Relaxed structures from a DFT study of interstitial H in a stack of monoclinic HfO2(010) between Mo(110) electrodes

They can include metastable forms and reference structures, such as a clean host or a free molecule. Learned potentials proposed many of the starting structures, and made any amorphous part.

A periodic cell (HHf56Mo75O112), relaxed in r2SCAN:
244
Lattice="10.59 0 0 -1.6816 10.0883 0 0.6864 0.2743 29.7696" pbc="T T T"
Mo 1.244 3.601 0.029
Mo 6.809 7.63 0.019
Mo 9.143 2.903 0.06
Mo 1.399 6.324 0.111
Mo 1.686 8.907 0.064
Mo 9.002 0.216 0.165
Mo 6.684 5.02 0.158
Mo 4.958 0.595 2.131
Mo 5.168 3.273 2.148
Mo 2.736 5.303 2.146
Mo 7.613 1.246 2.167
Mo -0.2 1.928 2.236
Mo 2.463 2.605 2.19
Mo 7.917 3.968 2.181
Mo -0.028 4.611 2.199
Mo 5.401 5.949 2.178
Mo 8.16 6.689 2.206
Mo 0.255 7.272 2.197
Mo 3.02 7.993 2.151
Mo 5.702 8.659 2.167
Mo 8.444 9.35 2.201
Mo 0.545 10.001 2.175
Mo 8.866 0.251 4.412
Mo 0.991 0.921 4.396
Mo 3.704 1.601 4.368
Mo 6.415 2.278 4.37
Mo 9.115 2.944 4.407
Mo 1.248 3.615 4.39
Mo 3.954 4.292 4.366
Mo 6.663 4.972 4.401
Mo 9.378 5.625 4.427
Mo 1.494 6.287 4.377
Mo 4.217 6.98 4.378
Mo 6.937 7.648 4.379
Mo -0.951 8.325 4.435
Mo 1.766 8.991 4.359
Mo 4.47 9.669 4.393
Mo 2.963 7.961 6.532
Mo 4.937 0.561 6.576
Mo 7.652 1.271 6.58
Mo 10.353 1.919 6.628
Mo 2.517 2.621 6.565
Mo 5.195 3.284 6.587
Mo 7.901 3.961 6.638
Mo 0.017 4.632 6.618
Mo 2.716 5.292 6.572
Mo 5.46 5.988 6.604
Mo 0.288 7.333 6.606
Mo 5.688 8.659 6.632
Mo 8.399 9.321 6.639
Mo 0.549 10.028 6.61
Mo 8.121 6.637 6.694
Mo 4.034 7.038 8.641
Mo 1.092 0.927 8.68
Mo 6.353 2.257 8.678
Mo 9.163 2.871 8.742
Mo 1.773 8.954 8.698
Mo 8.768 0.207 8.8
Mo 1.375 3.557 8.754
Mo 3.921 4.347 8.78
Mo 9.501 5.631 8.763
Mo -0.933 8.325 8.816
Mo 4.542 9.719 8.77
Mo 3.795 1.682 8.851
Mo 6.425 5.047 8.896
Mo 1.41 6.175 8.945
Mo 7.019 7.643 8.927
O 3.477 8.569 10.249
O 6.797 3.493 10.367
O 9.401 4.234 10.36
O 0.479 9.145 10.396
O 9.043 1.484 10.519
O 6.723 6.281 10.667
O 3.594 1.402 10.832
O 1.468 6.457 10.986
Hf 0.003 2.654 11.331
Hf 5.005 7.422 11.277
Hf 5.244 2.506 11.425
Hf -0.301 7.413 11.429
Hf 2.649 4.903 11.632
Hf 7.897 4.743 11.74
Hf 2.114 9.71 11.769
Hf 7.458 9.916 11.776
O 4.438 5.799 12.243
O 5.546 0.716 12.317
O 0.277 0.842 12.267
O 9.658 5.837 12.459
O 1.326 3.539 12.649
O 6.056 8.533 12.623
O 3.962 3.435 12.802
O 9.248 3.388 12.834
O 6.59 3.457 12.841
O 8.69 8.477 12.76
O 0.771 8.441 12.883
O 3.389 8.381 12.919
O 8.15 0.811 13.238
O 2.898 0.776 13.295
O 7.155 5.858 13.28
O 2.002 5.789 13.424
Hf 0.138 4.855 13.937
Hf 5.373 4.863 13.918
Hf 4.71 9.783 13.932
Hf -0.541 9.86 13.889
Hf 2.752 2.546 14.32
Hf 8.022 2.564 14.341
Hf 7.294 7.628 14.263
Hf 2.081 7.572 14.406
O 5.344 6.74 14.71
O 0.981 1.547 14.889
O 6.281 1.475 14.945
O 0.219 6.586 14.988
O 4.128 3.966 15.345
O 9.42 3.976 15.343
O 8.72 9.024 15.314
O 6.776 3.922 15.407
O 3.428 8.973 15.419
O 6.094 8.968 15.429
O 1.481 3.931 15.459
O 0.773 8.998 15.456
O 3.643 1.547 15.85
O 8.934 1.522 15.838
O 8.107 6.631 15.795
O 2.94 6.51 15.97
Hf 0.053 2.587 16.477
Hf 5.406 2.583 16.47
Hf -0.689 7.636 16.478
Hf 4.736 7.385 16.585
Hf 7.951 4.937 16.925
Hf 2.063 9.856 16.917
Hf 7.312 9.865 16.917
Hf 2.726 4.766 16.968
O 5.819 5.73 17.066
O 10.751 0.827 17.525
O 9.841 5.87 17.48
O 5.453 0.843 17.564
O 1.355 3.428 17.974
O 6.685 3.388 17.972
O 9.306 3.447 17.996
O 4.041 3.519 17.992
O 0.603 8.502 17.95
O 5.918 8.475 17.984
O 8.546 8.485 18.018
O 3.262 8.467 18.065
H 3.982 5.988 18.175
O 2.824 0.843 18.436
O 8.099 0.817 18.43
O 1.786 5.882 18.391
O 7.542 5.772 18.753
Hf 0.076 4.866 19.034
Hf 5.512 4.927 18.985
Hf -0.619 9.897 19.053
Hf 4.662 9.866 19.069
Hf 2.764 2.594 19.512
Hf 8.042 2.599 19.476
Hf 1.922 7.609 19.495
Hf 7.287 7.62 19.532
O 1.027 1.55 20.129
O 0.096 6.618 20.12
O 5.473 6.636 20.098
O 6.309 1.528 20.155
O 4.18 3.981 20.522
O 9.45 3.986 20.535
O 8.671 9.026 20.521
O 1.528 3.993 20.623
O 6.808 3.98 20.634
O 0.727 9.013 20.625
O 3.366 9.021 20.564
O 6.01 9.02 20.655
O 8.972 1.551 20.998
O 2.809 6.588 21.032
O 3.646 1.569 21.05
O 8.049 6.669 21.184
Hf 0.131 2.612 21.636
Hf 5.431 2.612 21.631
Hf -0.724 7.642 21.676
Hf 4.588 7.626 21.664
Hf 2.862 4.841 22.084
Hf 8.122 4.844 22.084
Hf 2.009 9.887 22.081
Hf 7.294 9.901 22.065
O 10.765 0.838 22.682
O 5.449 0.856 22.733
O 4.658 5.862 22.713
O 9.933 5.856 22.686
O 6.745 3.449 23.135
O 9.383 3.433 23.142
O 1.469 3.477 23.133
O 0.551 8.524 23.148
O 4.106 3.47 23.25
O 3.197 8.497 23.23
O 5.831 8.49 23.181
O 8.49 8.509 23.202
O 8.096 0.797 23.611
O 2.88 0.793 23.686
O 2.025 5.895 23.682
O 7.297 5.867 23.717
Hf 0.212 4.88 24.216
Hf -0.71 9.915 24.236
Hf 4.588 9.91 24.243
Hf 5.529 4.841 24.277
Hf 8.164 2.568 24.639
Hf 2.845 2.573 24.662
Hf 1.85 7.667 24.693
Hf 7.181 7.668 24.681
O 1.075 1.614 25.17
O 0.086 6.653 25.242
O 5.391 6.604 25.349
O 6.415 1.506 25.363
O 9.531 4.009 25.575
O 8.518 9.083 25.664
O 6.937 3.892 25.788
O 4.318 4.045 25.834
O 3.225 9.072 25.768
O 1.624 3.941 25.906
O 0.561 8.993 25.873
O 5.872 8.997 25.896
O 9.246 1.506 26.09
O 3.883 1.69 26.241
O 2.685 6.666 26.335
O 7.985 6.702 26.325
Hf 4.445 7.678 26.792
Hf 0.342 2.573 26.882
Hf 9.737 7.694 26.856
Hf 5.7 2.571 26.97
Hf 8.295 4.84 27.145
Hf 2.974 4.867 27.181
Hf 7.015 10.061 27.2
Hf 1.574 10.157 27.213
O 1.514 1.04 27.606
O 10.045 5.837 27.631
O 7.214 1.324 27.915
O 9.346 3.272 27.932
O 4.54 6.01 28.058
O 6.657 4.114 28.295
O 8.528 9.075 28.317
O 4.963 0.341 28.387
Mo 1.72 1.299 29.632
Mo 10.068 6.024 29.617
Mo 5.046 9.994 29.555
Mo 7.189 2.5 29.747
Mo 4.583 4.493 29.656
Mo 4.997 7.305 29.71
Mo -0.278 8.586 29.7
Mo 4.351 1.89 29.765

A periodic cell (HHf56Mo75O112), relaxed in r2SCAN:
244
Lattice="10.59 0 0 -1.6816 10.0883 0 0.6864 0.2743 29.7696" pbc="T T T"
Mo 3.661 1.61 -0.001
Mo 1.235 3.594 0.022
Mo 6.812 7.618 0.021
Mo 9.14 2.899 0.066
Mo 1.402 6.314 0.113
Mo 1.705 8.901 0.062
Mo 9.004 0.203 0.169
Mo 6.684 5.011 0.163
Mo 4.96 0.585 2.139
Mo 7.613 1.235 2.173
Mo -0.201 1.92 2.238
Mo 2.462 2.598 2.199
Mo 5.166 3.267 2.159
Mo 7.917 3.959 2.187
Mo -0.029 4.603 2.204
Mo 2.733 5.294 2.152
Mo 5.402 5.942 2.186
Mo 8.159 6.679 2.207
Mo 0.259 7.268 2.197
Mo 3.019 7.986 2.153
Mo 5.703 8.649 2.172
Mo 8.443 9.339 2.209
Mo 0.546 9.995 2.182
Mo 8.865 0.24 4.418
Mo 0.994 0.915 4.402
Mo 3.704 1.594 4.374
Mo 6.416 2.27 4.378
Mo 9.114 2.934 4.412
Mo 1.247 3.605 4.394
Mo 3.955 4.282 4.377
Mo 6.662 4.962 4.406
Mo 9.38 5.618 4.427
Mo 1.494 6.278 4.383
Mo 4.218 6.969 4.384
Mo 6.934 7.639 4.386
Mo -0.953 8.316 4.433
Mo 1.767 8.981 4.364
Mo 4.47 9.658 4.398
Mo 2.96 7.952 6.538
Mo 4.942 0.553 6.577
Mo 7.651 1.259 6.589
Mo 10.351 1.913 6.632
Mo 2.522 2.614 6.58
Mo 5.194 3.276 6.6
Mo 7.899 3.951 6.634
Mo 0.014 4.622 6.62
Mo 2.713 5.285 6.577
Mo 5.456 5.977 6.615
Mo 0.284 7.323 6.608
Mo 5.686 8.647 6.642
Mo 8.4 9.316 6.642
Mo 0.547 10.019 6.604
Mo 8.123 6.63 6.688
Mo 1.093 0.918 8.689
Mo 6.358 2.242 8.683
Mo 9.157 2.869 8.747
Mo 4.03 7.023 8.658
Mo 1.778 8.979 8.698
Mo 8.767 0.204 8.813
Mo 3.795 1.659 8.847
Mo 1.383 3.545 8.758
Mo 3.922 4.34 8.823
Mo 9.494 5.606 8.76
Mo -0.952 8.326 8.812
Mo 4.535 9.707 8.78
Mo 6.471 5.034 8.879
Mo 1.412 6.187 8.917
Mo 7.018 7.631 8.924
O 3.474 8.563 10.28
O 6.823 3.485 10.373
O 9.433 4.216 10.391
O 0.446 9.186 10.383
O 9.043 1.491 10.537
O 6.714 6.268 10.685
O 3.552 1.473 10.855
O 1.469 6.468 10.971
Hf 5.039 7.426 11.245
Hf 0.035 2.65 11.287
Hf 5.211 2.589 11.379
Hf -0.293 7.412 11.365
Hf 2.674 4.937 11.59
Hf 7.908 4.778 11.7
Hf 2.106 9.745 11.689
Hf 7.456 9.905 11.757
O 0.27 0.838 12.274
O 5.53 0.776 12.263
O 4.426 5.886 12.352
O 9.641 5.869 12.449
O 1.349 3.548 12.637
O 6.035 8.543 12.672
O 3.981 3.484 12.848
O 0.736 8.486 12.847
O 8.664 8.485 12.799
O 9.278 3.418 12.864
O 6.601 3.495 12.855
O 3.358 8.45 12.945
O 8.131 0.862 13.213
O 2.89 0.797 13.303
O 7.142 5.897 13.283
O 1.947 5.83 13.398
Hf 4.694 9.887 13.815
Hf 0.138 4.87 13.878
Hf 5.394 4.881 13.902
Hf -0.558 9.871 13.854
Hf 2.754 2.562 14.283
Hf 8.036 2.601 14.314
Hf 2.004 7.609 14.338
Hf 7.309 7.628 14.295
O 6.272 1.54 14.925
O 0.983 1.561 14.886
O 0.16 6.604 14.973
O 5.465 6.629 14.991
O 8.697 9.024 15.338
O 1.518 3.959 15.44
O 4.178 4.012 15.401
O 9.475 3.983 15.366
O 6.055 9.04 15.379
O 3.399 9.084 15.397
O 6.81 3.988 15.477
O 0.744 9.02 15.472
O 8.941 1.558 15.844
O 8.126 6.597 15.844
O 3.631 1.593 15.875
O 2.869 6.608 15.905
Hf 4.605 7.758 16.402
Hf 0.12 2.581 16.455
Hf 5.423 2.578 16.468
Hf -0.694 7.638 16.484
Hf 2.785 4.809 16.889
Hf 8.147 4.837 16.909
Hf 2.002 9.901 16.924
Hf 7.32 9.89 16.89
O 10.763 0.827 17.52
O 5.453 0.842 17.563
O 9.906 5.878 17.561
O 4.564 6 17.703
O 1.424 3.45 17.943
O 5.873 8.506 17.919
O 6.731 3.417 17.966
O 9.375 3.44 18.023
O 0.583 8.506 17.975
O 8.515 8.492 18.023
O 4.09 3.523 18.05
O 3.238 8.486 18.06
O 8.116 0.81 18.442
O 1.981 5.884 18.447
O 7.239 5.858 18.43
H 4.22 6.54 18.437
O 2.815 0.842 18.455
Hf 0.205 4.841 19.079
Hf -0.65 9.893 19.074
Hf 4.651 9.886 19.089
Hf 5.579 4.73 19.171
Hf 2.79 2.586 19.527
Hf 8.117 2.554 19.503
Hf 1.905 7.643 19.534
Hf 7.23 7.617 19.496
O 1.019 1.563 20.117
O 0.165 6.596 20.141
O 5.433 6.573 20.111
O 6.322 1.546 20.155
O 9.513 3.965 20.527
O 8.647 9.003 20.516
O 1.582 3.982 20.628
O 4.233 3.951 20.588
O 6.878 3.959 20.633
O 0.694 9.025 20.643
O 3.352 9.016 20.559
O 5.999 8.985 20.629
O 8.98 1.528 21.015
O 8.093 6.574 21.022
O 3.654 1.55 21.063
O 2.81 6.585 21.051
Hf 0.156 2.592 21.675
Hf 5.447 2.556 21.711
Hf -0.735 7.632 21.675
Hf 4.571 7.608 21.698
Hf 2.87 4.843 22.141
Hf 8.159 4.833 22.126
Hf 1.991 9.869 22.12
Hf 7.288 9.869 22.09
O 5.454 0.815 22.744
O 10.765 0.803 22.681
O 4.653 5.848 22.738
O 9.923 5.853 22.699
O 6.758 3.432 23.136
O 9.393 3.41 23.145
O 1.475 3.467 23.132
O 0.544 8.505 23.147
O 3.193 8.475 23.233
O 5.831 8.479 23.172
O 8.479 8.462 23.171
O 4.118 3.445 23.271
O 8.101 0.781 23.614
O 2.884 0.781 23.694
O 2.026 5.884 23.691
O 7.294 5.864 23.682
Hf 5.54 4.814 24.321
Hf 0.219 4.864 24.255
Hf -0.706 9.896 24.263
Hf 4.596 9.881 24.29
Hf 8.172 2.54 24.681
Hf 2.857 2.558 24.712
Hf 7.185 7.647 24.706
Hf 1.852 7.652 24.729
O 1.078 1.6 25.172
O 0.093 6.635 25.247
O 6.416 1.489 25.37
O 5.406 6.583 25.355
O 9.52 3.998 25.575
O 8.523 9.059 25.641
O 6.931 3.879 25.792
O 4.304 4.022 25.839
O 3.234 9.051 25.77
O 1.617 3.933 25.894
O 0.563 8.977 25.875
O 5.876 8.976 25.892
O 9.25 1.481 26.096
O 3.877 1.66 26.25
O 2.688 6.646 26.34
O 7.991 6.679 26.313
Hf 4.444 7.656 26.823
Hf 0.351 2.557 26.913
Hf 9.734 7.684 26.888
Hf 5.687 2.543 27.022
Hf 2.963 4.845 27.22
Hf 8.291 4.827 27.177
Hf 6.996 10.051 27.236
Hf 1.558 10.127 27.259
O 1.506 1.018 27.609
O 10.047 5.824 27.628
O 7.225 1.329 27.921
O 9.346 3.258 27.927
O 4.548 5.984 28.055
O 6.643 4.099 28.299
O 8.525 9.054 28.301
O 4.971 0.364 28.378
Mo 1.716 1.282 29.647
Mo 10.07 6.014 29.625
Mo 5.049 9.988 29.562
Mo 4.587 4.483 29.665
Mo 4.998 7.293 29.715
Mo -0.272 8.572 29.702
Mo 7.184 2.495 29.764

A periodic cell (HHf56Mo75O112), relaxed in HSE06:
244
Lattice="10.59 0 0 -1.6816 10.0883 0 0.6864 0.2743 29.7696" pbc="T T T"
Mo 3.656 1.608 0.03
Mo 6.483 2.22 0.005
Mo 9.134 2.867 0.076
Mo 1.249 3.569 0.085
Mo 6.805 7.629 0.054
Mo 1.671 8.889 0.116
Mo 9.004 0.206 0.197
Mo 6.679 4.998 0.184
Mo 1.369 6.326 0.165
Mo 4.953 0.576 2.151
Mo 7.601 1.229 2.177
Mo 2.458 2.576 2.214
Mo 5.159 3.255 2.162
Mo 7.915 3.954 2.181
Mo -0.036 4.584 2.215
Mo 2.73 5.287 2.17
Mo 5.398 5.928 2.188
Mo 8.154 6.675 2.225
Mo 0.243 7.242 2.22
Mo 3.021 7.972 2.167
Mo 5.702 8.643 2.186
Mo 8.434 9.338 2.215
Mo 0.539 9.978 2.192
Mo -0.207 1.907 2.255
Mo 8.863 0.229 4.421
Mo 0.989 0.903 4.399
Mo 3.699 1.583 4.375
Mo 6.418 2.261 4.373
Mo 9.108 2.92 4.411
Mo 1.244 3.596 4.397
Mo 3.947 4.269 4.367
Mo 6.659 4.951 4.399
Mo 9.372 5.597 4.428
Mo 1.494 6.263 4.381
Mo 4.216 6.961 4.38
Mo 6.935 7.628 4.375
Mo -0.952 8.309 4.447
Mo 1.762 8.969 4.357
Mo 4.469 9.648 4.4
Mo 2.96 7.937 6.523
Mo 4.943 0.539 6.562
Mo 7.651 1.252 6.577
Mo 10.35 1.898 6.62
Mo 2.518 2.601 6.565
Mo 5.2 3.259 6.58
Mo 7.907 3.936 6.627
Mo 0.02 4.611 6.601
Mo 2.718 5.275 6.557
Mo 5.463 5.963 6.588
Mo 0.289 7.312 6.59
Mo 5.686 8.638 6.621
Mo 8.403 9.309 6.636
Mo 0.551 10.015 6.614
Mo 8.122 6.607 6.685
Mo 4.024 7.026 8.617
Mo 1.138 0.884 8.686
Mo 6.341 2.25 8.654
Mo 9.183 2.847 8.715
Mo 1.379 3.527 8.712
Mo 3.922 4.355 8.749
Mo 9.513 5.601 8.73
Mo 1.782 8.923 8.686
Mo 4.534 9.691 8.732
Mo 8.767 0.186 8.762
Mo 3.814 1.67 8.826
Mo -0.917 8.288 8.764
Mo 6.402 5.026 8.885
Mo 1.403 6.156 8.917
Mo 7.015 7.619 8.876
O 3.493 8.529 10.196
O 6.805 3.499 10.334
O 9.391 4.213 10.327
O 0.414 9.199 10.314
O 9.086 1.471 10.464
O 6.722 6.264 10.622
O 3.579 1.46 10.801
O 1.457 6.475 10.936
Hf 5.049 7.419 11.22
Hf 0.006 2.673 11.308
Hf 5.229 2.563 11.382
Hf -0.3 7.419 11.391
Hf 2.658 4.945 11.612
Hf 7.912 4.76 11.716
Hf 2.094 9.771 11.734
Hf 7.455 9.924 11.758
O 5.522 0.769 12.269
O 0.246 0.874 12.279
O 4.422 5.874 12.281
O 9.662 5.854 12.422
O 1.331 3.574 12.612
O 6.036 8.549 12.615
O 9.257 3.42 12.829
O 3.962 3.489 12.781
O 6.595 3.493 12.822
O 0.734 8.491 12.822
O 8.67 8.508 12.759
O 3.342 8.465 12.908
O 8.135 0.854 13.185
O 7.15 5.897 13.236
O 2.875 0.807 13.256
O 1.95 5.846 13.369
Hf 0.167 4.876 13.93
Hf 5.39 4.88 13.902
Hf 4.704 9.847 13.852
Hf -0.547 9.886 13.875
Hf 2.773 2.587 14.327
Hf 8.038 2.585 14.327
Hf 7.3 7.626 14.286
Hf 2.027 7.616 14.37
O 5.434 6.696 14.828
O 6.318 1.511 14.902
O 1.014 1.559 14.901
O 0.168 6.612 14.975
O 4.18 3.952 15.327
O 8.71 9.018 15.32
O 1.532 3.952 15.448
O 6.805 3.984 15.428
O 9.47 3.987 15.354
O 0.755 9.015 15.446
O 3.415 9.034 15.38
O 6.076 9.024 15.378
O 3.675 1.534 15.804
O 8.974 1.563 15.817
O 8.091 6.606 15.82
O 2.881 6.595 15.885
Hf 0.136 2.618 16.469
Hf 5.434 2.573 16.466
Hf -0.711 7.643 16.498
Hf 4.622 7.638 16.461
Hf 8.082 4.857 16.93
Hf 2.022 9.902 16.923
Hf 7.315 9.908 16.898
Hf 2.918 4.891 17.064
O 4.78 5.82 17.361
O 5.481 0.805 17.523
O 10.751 0.859 17.526
O 9.776 5.912 17.583
O 6.728 3.446 17.949
O 5.88 8.514 17.931
O 4.152 3.265 17.968
O 1.438 3.499 17.986
O 9.369 3.465 18.006
O 8.506 8.524 18.016
O 0.554 8.556 17.958
O 3.234 8.489 18.053
O 1.705 6.068 18.236
O 8.097 0.835 18.421
O 2.812 0.856 18.442
O 7.209 5.878 18.451
Hf 0.17 4.88 19.044
H 3.422 5.042 18.984
Hf 5.383 4.84 19.073
Hf -0.64 9.929 19.066
Hf 4.653 9.88 19.068
Hf 2.807 2.636 19.502
Hf 8.064 2.6 19.483
Hf 1.9 7.637 19.506
Hf 7.213 7.613 19.488
O 1.045 1.583 20.132
O 5.422 6.61 20.127
O 6.334 1.528 20.159
O 0.16 6.599 20.17
O 9.485 3.985 20.523
O 8.651 9.018 20.522
O 1.56 4.013 20.638
O 6.847 3.962 20.631
O 0.7 9.022 20.637
O 3.357 9.021 20.568
O 6 9 20.641
O 4.241 3.902 20.661
O 8.985 1.553 20.998
O 2.801 6.589 21.042
O 8.093 6.599 21.036
O 3.67 1.541 21.051
Hf 0.145 2.611 21.641
Hf 5.464 2.562 21.677
Hf -0.741 7.644 21.66
Hf 4.561 7.62 21.678
Hf 2.87 4.844 22.12
Hf 8.133 4.838 22.082
Hf 1.996 9.887 22.094
Hf 7.29 9.896 22.062
O 10.752 0.832 22.693
O 9.894 5.875 22.72
O 5.439 0.829 22.773
O 4.627 5.869 22.759
O 9.384 3.439 23.145
O 6.754 3.446 23.155
O 1.467 3.479 23.152
O 0.535 8.517 23.161
O 5.82 8.494 23.189
O 8.47 8.497 23.187
O 4.112 3.466 23.311
O 3.183 8.495 23.253
O 8.093 0.793 23.616
O 2.861 0.788 23.695
O 1.999 5.893 23.695
O 7.266 5.879 23.673
Hf 0.203 4.883 24.223
Hf -0.714 9.905 24.242
Hf 5.532 4.832 24.296
Hf 4.595 9.893 24.276
Hf 2.845 2.555 24.695
Hf 8.174 2.553 24.654
Hf 1.849 7.663 24.715
Hf 7.18 7.657 24.689
O 1.075 1.594 25.194
O 0.101 6.641 25.281
O 6.443 1.494 25.397
O 5.416 6.588 25.38
O 9.546 3.983 25.591
O 8.53 9.053 25.668
O 6.95 3.885 25.796
O 3.244 9.041 25.796
O 1.642 3.908 25.946
O 4.336 4.033 25.888
O 0.571 8.988 25.898
O 5.882 8.977 25.921
O 9.242 1.487 26.127
O 3.91 1.66 26.251
O 2.716 6.637 26.335
O 8.011 6.673 26.305
Hf 4.457 7.647 26.823
Hf 0.344 2.543 26.908
Hf 9.736 7.682 26.868
Hf 5.708 2.578 26.99
Hf 8.307 4.824 27.165
Hf 2.977 4.855 27.218
Hf 6.985 10.061 27.248
Hf 1.583 10.149 27.251
O 1.534 1.031 27.64
O 10.035 5.833 27.665
O 7.188 1.301 27.965
O 9.371 3.273 27.957
O 4.534 5.989 28.105
O 6.69 4.087 28.312
O 8.511 9.094 28.361
O 4.951 0.3 28.458
Mo 10.056 6.038 29.629
Mo 5.018 9.982 29.595
Mo 1.721 1.289 29.657
Mo 4.549 4.489 29.711
Mo -0.309 8.559 29.72
Mo 4.997 7.292 29.756
